Relaxed structures from a DFT study of MoSi2 (I4/mmm)

They can include metastable forms and reference structures, such as a clean host or a free molecule. Learned potentials proposed many of the starting structures, and made any amorphous part.

A crystal (MoSi2), relaxed in rev-vdW-DF2:
3
Lattice="-3.2152 0 0 0 3.2152 0 1.6076 -1.6076 -3.9335" pbc="T T T"
Si 0 0 -2.639
Si -1.608 1.608 -1.295
Mo 0 0 0

A crystal (MoSi2), relaxed in r2SCAN+rVV10:
3
Lattice="-3.1964 0 0 0 3.1964 0 1.5982 -1.5982 -3.9051" pbc="T T T"
Si 0 0 -2.618
Si -1.598 1.598 -1.287
Mo 0 0 0

A crystal (MoSi2), relaxed in optB88-vdW:
3
Lattice="-3.2326 0 0 0 3.2326 0 1.6163 -1.6163 -3.9449" pbc="T T T"
Si 0 0 -2.649
Si -1.616 1.616 -1.296
Mo 0 0 0

A crystal (MoSi2), relaxed in RPBE:
3
Lattice="-3.2311 0 0 0 3.2311 0 1.6155 -1.6155 -3.9523" pbc="T T T"
Si 0 0 -2.649
Si -1.616 1.616 -1.304
Mo 0 0 0
